Relaxed structures: amorphous Sb40Se52Te8

A learned potential made each cell by melting and quenching, and DFT then relaxed it at 0 K.

A cell of the glass, with its volume free (Sb40Se52Te8), relaxed in r2SCAN+rVV10:
100
Lattice="14.6009 0 0 0 14.6009 0 0 0 14.6009" pbc="T T T"
Sb 2.647 8.897 0.148
Sb 5.88 11.133 0.397
Se 6.72 4.628 0.463
Te 1.892 3.011 0.58
Sb 13.573 7.749 0.753
Sb 12.3 13.507 0.842
Se 12.321 1.567 0.888
Se 13.155 10.444 1.142
Sb 2.221 0.313 1.347
Sb 9.923 9.911 2.002
Se 8.378 1.787 2.081
Se 8.649 7.604 2.15
Sb 4.725 4.776 2.157
Sb 8.6 4.413 2.27
Se 1.17 7.034 2.278
Se 10.147 13.261 2.315
Se 4.775 8.311 2.394
Se 7.566 10.933 2.714
Se 2.267 11.238 2.669
Se 4.468 2.219 2.792
Se 13.949 13.695 2.868
Se 12.108 6.427 3.061
Sb 14.314 11.126 3.342
Sb 10.532 1.009 3.453
Sb 6.906 8.629 3.908
Se 5.967 13.864 3.902
Te 14.305 3.411 4.064
Sb 2.996 9.188 4.144
Te 6.611 5.169 4.305
Sb 14.397 6.244 4.365
Se 10.837 9.866 4.434
Sb 6.467 1.784 4.451
Sb 10.428 7.319 4.916
Se 10.535 3.888 5.052
Se 1.749 0.056 5.192
Sb 7.955 12.841 5.316
Sb 2.431 2.884 5.429
Se 4.893 10.536 5.424
Te 3.287 5.833 5.62
Se 9.131 0.524 5.682
Se 12.664 0.641 6.13
Sb 4.03 13.978 6.449
Sb 12.617 3.23 6.633
Se 0.062 11.981 6.731
Se 4.896 1.833 6.767
Se 12.19 7.288 6.889
Sb 8.758 3.61 7.002
Se 7.912 9.386 7.115
Se 10.703 11.922 7.209
Sb 5.29 8.948 7.493
Se 2.036 8.929 7.65
Sb 0.488 14.451 7.574
Se 1.13 2.972 7.712
Se 8.446 6.097 7.69
Se 6.899 13.075 7.728
Sb 1.694 6.303 7.911
Sb 11.023 14.382 8.204
Se 10.551 2.988 8.735
Sb 8.643 11.282 8.708
Se 2.932 14.049 8.818
Sb 10.747 6.442 8.925
Sb 13.478 11.231 8.897
Sb 7.683 0.949 9.605
Te 4.862 10.769 9.579
Se 12.986 13.617 9.814
Sb 2.736 2.215 9.887
Se 3.37 6.04 9.911
Se 9.968 8.758 10.025
Te 13.841 7.137 10.159
Sb 2.402 9.381 10.223
Sb 5.898 4.413 10.275
Se 0.848 11.401 10.676
Se 0.581 3.715 10.835
Se 9.397 14.064 10.853
Se 5.589 0.114 10.958
Se 1.263 0.603 11.363
Se 8.005 2.947 11.351
Se 7.146 6.302 11.497
Sb 11.938 9.351 11.649
Se 12.004 2.367 11.65
Sb 1.127 6.124 12.038
Sb 5.272 8.04 11.971
Sb 8.222 11.782 12.008
Sb 11.75 5.353 12.331
Te 4.274 3.531 12.467
Sb 2.801 13.301 12.525
Se 10.653 11.439 12.797
Sb 14.493 2.359 13.016
Sb 6.258 1.574 13.05
Se 3.737 10.588 13.064
Se 0.462 8.704 13.311
Sb 10.425 1.883 13.63
Se 11.119 7.735 13.554
Te 7.357 9.138 13.621
Se 3.861 6.744 13.84
Se 13.862 5.075 13.875
Se 10.161 4.409 14.219
Se 7.484 13.038 14.153
Se 0.897 13.3 14.303
Se 4.329 14.381 14.429

A cell of the glass, with its volume free (Sb40Se52Te8), relaxed in r2SCAN+rVV10:
100
Lattice="14.6439 0 0 0 14.6439 0 0 0 14.6439" pbc="T T T"
Se 3.795 4.925 0.007
Se 10.441 6.765 0.347
Se 1.071 12.942 0.29
Sb 12.545 5.005 0.404
Te 4.703 10.844 0.825
Se 5.404 2.284 0.905
Se 1.65 7.605 1.1
Sb 11.79 1.046 1.319
Se 0.892 2.357 1.713
Sb 7.559 7.756 1.741
Sb 1.218 10.095 1.808
Se 11.245 3.499 2.046
Te 13.166 9.154 1.993
Sb 6.767 0.527 2.243
Sb 11.668 11.522 2.364
Se 8.179 5.307 2.522
Se 5.044 7.593 2.494
Se 4.376 14.172 2.832
Se 13.728 12.944 3.11
Sb 5.86 4.414 3.292
Se 10.446 0.215 3.413
Sb 2.086 4.591 3.477
Sb 5.045 11.735 3.525
Se 7.627 12.158 3.53
Se 14.174 4.872 3.713
Sb 1.289 0.736 3.759
Se 7.241 2.281 4.108
Se 2.22 9.674 4.248
Se 11.023 7.202 4.293
Se 2.829 2.496 4.91
Sb 0.018 7.175 4.872
Se 7.534 8.501 5.009
Sb 12.357 14.086 5.009
Se 13.854 1.553 5.118
Sb 9.074 5.871 5.474
Se 2.293 6.164 5.7
Se 10.437 10.941 5.71
Sb 5.118 7.773 5.8
Se 5.762 5.227 5.853
Sb 7.869 11.009 5.903
Se 13.816 10.809 6.096
Se 2.284 13.177 6.057
Se 5.357 0.08 6.242
Se 10.271 3.584 6.271
Sb 11.364 8.524 6.549
Sb 1.701 10.716 6.644
Se 13.603 6.717 7.24
Sb 7.387 1.198 7.413
Te 8.955 13.546 7.79
Se 0.106 3.605 7.87
Se 9.615 7.016 7.882
Se 5.184 11.409 8.025
Sb 2.157 2.012 8.121
Sb 3.872 13.694 8.081
Sb 12.96 11.932 8.302
Sb 11.049 4.48 8.53
Sb 1.115 5.921 8.534
Te 5.33 7.569 8.702
Te 11.704 1.45 8.929
Se 3.502 4.054 8.94
Sb 6.278 3.913 9.235
Se 8.609 10.186 9.327
Se 0.701 11.893 9.318
Se 12.163 9.761 9.573
Se 6.253 1.316 9.772
Sb 4.047 9.841 9.834
Sb 0.008 9.083 9.939
Sb 7.53 12.423 10.03
Se 9.031 4.053 10.191
Se 1.236 0.826 10.313
Se 13.948 6.477 10.597
Sb 13.879 2.403 10.724
Se 10.45 7.281 11.281
Sb 7.647 8.649 11.322
Te 10.051 12.992 11.478
Sb 10.51 1.236 11.565
Se 6.036 4.979 11.562
Se 2.847 7.244 11.748
Se 5.65 10.304 11.848
Se 3.24 12.587 11.942
Sb 3.474 4.495 12.037
Se 4.028 1.77 12.145
Sb 0.708 12.702 12.341
Se 12.895 0.642 12.491
Sb 9.389 5.33 12.691
Te 14.597 9.855 12.683
Se 11.671 4.047 12.759
Sb 0.652 6.952 13.019
Sb 6.415 1.767 13.177
Te 0.513 3.778 13.247
Sb 11.113 8.766 13.336
Se 6.442 13.839 13.278
Se 8.796 9.955 13.356
Sb 1.876 1.448 14.041
Se 6.93 6.94 13.982
Sb 9.291 12.992 14.25
Sb 3.82 13.348 14.446
Se 9.545 0.983 14.581
Sb 4.237 7.478 14.572
Se 11.862 12.389 14.561

A cell of the glass, with its volume free (Sb40Se52Te8), relaxed in r2SCAN+rVV10:
100
Lattice="14.7634 0 0 0 14.7634 0 0 0 14.7634" pbc="T T T"
Se 12.739 8.282 0.085
Se 14.199 5.379 0.254
Sb 3.556 0.22 0.515
Te 0.175 2.934 0.503
Sb 5.689 3.732 0.489
Se 10.329 4.165 0.53
Se 4.437 8.159 0.524
Se 12.984 11.998 0.471
Sb 11.155 1.69 0.79
Sb 4.956 10.642 1.163
Sb 8.77 0.112 1.528
Sb 0.912 11.753 1.608
Se 3.438 5.142 1.715
Sb 2.144 7.455 1.764
Se 9.047 7.388 1.959
Sb 12.241 10.008 2.019
Se 4.876 1.734 2.191
Se 7.06 10.336 2.66
Sb 1.944 3.325 2.769
Se 6.725 4.645 2.799
Sb 9.36 4.876 2.863
Sb 6.667 7.559 2.98
Se 12.364 1.952 3.06
Te 10.238 12.932 3.112
Se 3.198 11.067 3.163
Se 14.555 10.098 3.278
Se 0.372 14.418 3.398
Se 8.594 1.895 3.492
Se 6.156 13.576 3.725
Se 0.574 5.375 3.761
Sb 3.487 8.53 4.147
Te 12.025 6.505 4.159
Sb 10.681 1.006 4.929
Sb 8.06 12.246 4.858
Sb 2.629 14.555 4.868
Se 4.205 5.699 5.039
Sb 6.566 0.879 5.28
Sb 14.057 12.88 5.272
Sb 12.844 4.05 5.427
Se 7.668 7.456 5.41
Se 10.83 9.732 5.361
Se 1.467 8.371 5.848
Se 1.693 2.002 6.053
Sb 1.783 5.791 6.082
Se 10.459 3.333 6.239
Se 1.65 12.66 6.36
Sb 12.159 7.845 6.598
Se 8.343 14.331 6.647
Te 13.351 0.549 6.751
Sb 5.528 7.173 6.828
Sb 4.041 2.61 7.047
Sb 11.008 11.773 7.004
Se 4.638 0.059 7.128
Se 13.686 5.169 7.687
Se 10.144 6.667 7.801
Se 13.441 11.144 7.845
Se 6.538 5.124 8.023
Sb 3.209 9.648 8.536
Te 11.589 14.532 8.742
Se 9.492 10.731 8.849
Sb 6.389 12.164 9.051
Sb 11.722 4.214 9.198
Se 2.794 7.169 9.26
Se 3.171 3.264 9.392
Se 0.733 14.144 9.365
Te 5.588 9.643 10.047
Sb 13.451 12.76 9.982
Se 13.656 2.703 10.15
Sb 10.723 7.837 10.072
Sb 5.118 4.877 10.194
Te 4.24 13.751 10.246
Se 1.687 10.648 10.442
Se 6.866 2.899 10.527
Se 8.319 7.244 10.772
Sb 10.041 12.306 11.021
Se 11.834 5.758 11.344
Se 7.523 12.635 11.328
Se 10.043 1.732 11.416
Sb 0.786 0.478 11.728
Se 14.708 7.73 11.659
Sb 2.555 7.962 11.809
Sb 3.468 11.768 12.124
Sb 6.072 0.566 12.351
Sb 12.337 2.355 12.39
Sb 8.528 3.826 12.365
Se 10.771 10.139 12.379
Sb 0.169 5.231 12.499
Se 13.18 14.64 12.675
Se 2.753 5.543 12.801
Te 3.72 2.032 13.094
Se 1.472 13.127 13.155
Se 6.512 5.859 13.415
Sb 8.558 7.447 13.388
Sb 13.901 10.115 13.4
Se 7.285 9.739 13.646
Se 9.44 13.272 13.775
Se 7.618 2.111 14.207
Se 5.51 13.575 14.313
Se 1.51 9.863 14.528
Sb 9.498 10.854 14.589

A cell of the glass, with its volume free (Sb40Se52Te8), relaxed in r2SCAN+rVV10:
100
Lattice="14.656 0 0 0 14.656 0 0 0 14.656" pbc="T T T"
Te 7.299 12.438 0.042
Sb 4.444 11.972 0.141
Se 8.518 6.136 0.237
Te 13.653 11.324 0.313
Sb 1.135 6.695 0.383
Sb 12.98 1.921 0.705
Sb 7.88 8.691 0.732
Sb 9.265 1.555 0.896
Se 2.396 9.05 0.95
Sb 4.798 2.354 1.093
Se 10.723 8.783 1.25
Se 11.305 14.577 1.206
Sb 1.222 14.018 1.637
Se 13.714 7.405 1.877
Sb 11.266 11.257 1.925
Se 6.03 4.397 2.289
Se 2.168 5.123 2.312
Sb 0.332 9.719 2.355
Se 6.079 0.641 2.578
Se 2.379 12.181 3.008
Se 13.14 3.051 3.081
Se 2.132 1.376 3.221
Sb 4.84 6.691 3.15
Se 7.536 7.329 3.189
Se 9.521 2.783 3.282
Se 13.526 13.932 3.832
Sb 0.25 5.648 4.014
Te 8.238 11.296 3.966
Se 12.372 10.385 4.095
Sb 10.283 0.564 4.486
Sb 6.885 2.34 4.476
Se 4.677 9.508 4.651
Sb 14.577 1.574 4.788
Sb 3.667 14.322 4.857
Te 1.147 8.132 5.065
Sb 7.215 9.018 5.221
Sb 0.348 12.281 5.223
Se 1.811 3.959 5.554
Se 4.983 5.835 5.558
Se 7.977 0.243 5.662
Sb 10.603 11.49 5.768
Se 4.589 1.875 6.139
Se 8.696 4.564 6.134
Se 11.642 1.498 6.481
Se 1.657 14.189 6.542
Se 12.542 5.073 6.568
Sb 3.673 7.973 6.565
Se 10.353 9.076 6.675
Se 5.389 12.747 6.879
Se 2.248 10.562 7.147
Se 13.259 12.102 7.392
Sb 10.631 3.654 7.631
Sb 5.936 0.498 7.995
Sb 1.338 3.927 8.085
Sb 7.414 5.57 8.208
Sb 14.573 10.135 8.491
Te 0.906 6.704 8.587
Sb 12.677 6.673 8.597
Se 9.368 12.333 8.612
Se 3.789 4.555 8.715
Te 5.834 9.353 8.659
Sb 4.068 11.548 8.788
Sb 9.387 9.639 9.049
Se 9.618 6.555 9.249
Se 14.159 0.552 9.277
Se 3.863 0.64 9.602
Te 7.338 3.125 9.632
Sb 11.501 12.522 10.103
Se 11.777 9.844 10.213
Se 10.597 0.849 10.252
Se 12.861 4.793 10.418
Se 0.603 11.432 10.6
Sb 4.514 2.976 10.659
Sb 1.099 14.446 11.219
Se 7.04 14.45 11.174
Sb 12.919 1.705 11.263
Se 3.05 8.082 11.265
Sb 0.472 5.669 11.477
Se 6.193 6.22 11.487
Se 1.524 2.445 11.552
Sb 5.501 8.744 11.867
Sb 7.134 11.948 11.915
Sb 9.146 6.223 12.181
Se 4.39 11.794 12.2
Sb 9.301 0.215 12.4
Se 8.738 8.829 12.446
Se 14.328 8.067 12.454
Sb 1.645 9.802 12.544
Se 10.125 12.394 12.469
Se 13.633 14.322 12.79
Se 11.657 6.706 12.879
Se 3.153 5.028 13.348
Sb 11.28 9.178 13.316
Te 6.661 2.751 13.611
Se 14.141 4.473 13.951
Sb 1.688 3.07 14.101
Sb 5.945 5.543 14.159
Se 10.909 3.236 14.393
Se 3.235 14.313 14.517
Se 5.275 8.467 14.563

A cell of the glass, with its volume free (Sb40Se52Te8), relaxed in r2SCAN+rVV10:
100
Lattice="14.6587 0 0 0 14.6587 0 0 0 14.6587" pbc="T T T"
Se 5.244 6.022 0.079
Se 6.333 9.63 0.055
Se 9.801 7.293 0.175
Se 0.177 2.558 0.362
Te 13.22 13.711 0.536
Se 11.415 0.87 0.858
Sb 13.253 6.815 1.26
Se 8.852 2.732 1.583
Te 14.534 10.415 1.588
Se 3.275 3.556 1.985
Sb 9.406 9.181 1.954
Se 12.39 4.507 2.092
Se 1.026 6.38 2.184
Sb 8.234 0.271 2.377
Sb 1.914 8.749 2.706
Sb 1.313 13.497 2.917
Te 5.54 0.867 3.006
Te 7.417 11.783 3.141
Sb 5.372 4.528 3.226
Se 11.251 12.156 3.243
Se 7.77 7.761 3.445
Se 3.51 11.958 3.415
Se 11.316 8.35 3.539
Sb 5.774 9.407 3.507
Se 4.279 6.87 3.787
Sb 10.092 2.958 3.897
Se 1.836 1.177 3.994
Sb 13.242 10.687 4.119
Sb 14.367 3.77 4.451
Sb 5.376 13.2 4.703
Se 9.234 0.656 4.802
Se 0.064 12.791 5.022
Se 8.343 4.423 5.23
Se 12.94 5.964 5.15
Se 12.857 1.85 5.292
Se 1.256 8.864 5.281
Sb 9.843 12.033 5.429
Se 4.467 3.608 5.482
Sb 2.79 5.605 5.62
Sb 10.061 9.019 5.785
Se 5.934 9.913 6.122
Sb 0.662 0.825 6.301
Se 3.425 0.027 6.829
Se 0.965 3.472 6.839
Sb 14.327 7.297 6.839
Se 11.986 13.023 6.751
Sb 7.466 2.609 6.899
Sb 11.205 4.254 7.122
Te 12.51 9.383 7.281
Sb 3.707 9.316 7.367
Se 3.855 6.738 7.723
Se 10.009 6.423 8.117
Se 9.685 2.374 8.313
Se 8.527 13.888 8.435
Se 6.786 4.603 8.526
Te 0.895 11.615 8.482
Sb 7.06 7.97 8.704
Sb 3.4 13.126 8.784
Sb 11.082 14.067 8.879
Se 3.44 3.248 8.988
Te 9.117 9.925 9.009
Se 12.555 4.549 9.344
Se 5.084 9.454 9.628
Sb 1.754 5.115 9.7
Sb 7.368 11.986 9.729
Sb 13.715 2.298 9.912
Sb 8.983 4.887 9.958
Se 6.004 1.201 10.231
Se 11.666 11.895 10.352
Se 2.138 0.045 10.484
Se 0.136 8.209 10.461
Sb 14.379 13.233 10.527
Sb 5.171 3.829 10.824
Se 7.538 6.885 11.062
Sb 1.873 10.068 11.075
Se 11.242 7.711 11.287
Se 0.607 3.578 11.503
Se 3.347 6.046 11.513
Sb 7.998 1.009 11.87
Se 12.291 1.409 11.9
Se 4.611 11.907 12.079
Se 8.184 12.364 12.191
Sb 4.116 14.494 12.445
Se 0.289 11.613 12.475
Sb 13.338 8.378 12.617
Sb 10.781 12.818 12.672
Se 7.847 3.486 12.814
Sb 9.501 8.928 12.783
Sb 5.13 7.965 12.984
Se 3.825 2.765 13.077
Sb 0.406 0.466 13.507
Se 13.934 5.998 13.534
Te 2.571 9.026 13.9
Se 11.134 10.639 14.008
Se 6.653 0.235 14.059
Sb 12.382 3.051 14.296
Sb 2.861 4.936 14.413
Sb 6.046 2.779 14.591
Sb 4.302 11.287 14.586
Se 2.607 14.176 14.635

A cell of the glass, with its volume free (Sb40Se52Te8), relaxed in r2SCAN+rVV10:
100
Lattice="14.7564 0 0 0 14.7564 0 0 0 14.7564" pbc="T T T"
Se 11.515 3.784 0.506
Se 13.707 7.076 0.507
Te 0.831 14.281 0.477
Se 0.2 10.855 0.616
Se 8.743 1.46 1.178
Sb 8.979 4.058 1.239
Sb 12.443 9.359 1.239
Te 9.613 8.414 1.276
Se 14.607 2.99 1.74
Se 3.739 11.68 1.807
Sb 6.19 1.316 2.005
Sb 2.139 9.598 2.01
Sb 6 10.449 2.052
Sb 2.348 3.394 2.334
Se 7.481 12.708 2.346
Se 11.384 12.271 2.353
Se 5.962 3.9 2.453
Se 4.59 7.792 2.523
Se 2.915 0.944 3.031
Sb 13.053 5.643 3.196
Sb 9.261 11.207 3.506
Se 0.731 6.477 3.717
Se 0.634 10.697 3.992
Se 9.61 3.489 4.234
Se 12.361 0.686 4.277
Te 7.649 6.709 4.314
Te 11.832 8.026 4.324
Sb 9.502 0.83 4.366
Se 6.621 0.959 4.553
Sb 12.373 12.8 4.77
Sb 7.009 3.836 4.88
Sb 5.092 7.805 5.001
Te 6.268 10.545 5.165
Sb 0.894 4.27 5.317
Sb 3.713 1.373 5.512
Se 13.031 4.335 5.524
Se 3.96 4.79 5.596
Sb 1.409 8.871 5.635
Se 9.936 12.611 5.655
Se 3.776 13.428 5.702
Se 1.061 1.327 6.343
Sb 1.144 13.238 6.525
Sb 9.52 6.339 6.585
Sb 13.572 7.829 6.609
Sb 12.444 1.415 6.904
Se 9.769 1.323 7.05
Se 12.534 10.129 7.226
Se 7.125 14.004 7.21
Te 8.807 8.928 7.442
Se 1.735 10.683 7.62
Se 5.233 10.694 7.583
Se 13.026 13.794 7.747
Se 0.969 4.797 7.873
Sb 3.579 5.02 8.142
Se 7.807 5.053 8.136
Se 3.381 7.664 8.116
Sb 4.833 13.338 8.259
Se 4.122 1.804 8.476
Sb 9.19 13.785 8.759
Se 11.455 6.257 8.858
Sb 1.636 1.499 8.962
Se 1.713 13.632 9.029
Sb 14.263 10.739 9.082
Se 14.522 8.217 9.717
Sb 10.517 8.685 9.681
Sb 6.542 9.897 9.805
Se 11.688 1.765 9.858
Sb 9.478 5.113 10.146
Se 8.717 11.215 10.174
Sb 2.328 8.207 10.399
Sb 13.301 14.675 10.652
Se 5.073 11.863 10.904
Se 11.731 12.579 10.879
Te 8.227 0.406 11.057
Sb 5.012 0.764 11.229
Se 8.907 7.377 11.318
Se 5.193 3.334 11.37
Se 2.055 5.854 11.435
Se 0.887 11.723 11.817
Se 2.3 0.611 11.902
Te 13.22 4.668 12.011
Sb 11.202 2.685 12.392
Sb 7.142 12.818 12.428
Sb 0.569 9.537 13.169
Se 12.665 0.726 13.274
Se 12.136 9.729 13.286
Sb 2.587 13.176 13.343
Se 8.39 4.415 13.412
Sb 12.108 12.364 13.433
Se 5.353 6.284 13.705
Sb 9.025 9.867 13.703
Se 5.599 14.597 13.672
Sb 5.919 3.754 13.817
Sb 11.693 6.064 13.93
Sb 2.792 6.318 13.946
Se 3.09 8.947 13.864
Sb 0.598 2.087 14.067
Se 6.466 10.281 14.207
Se 9.63 12.383 14.313
Se 3.083 2.933 14.632
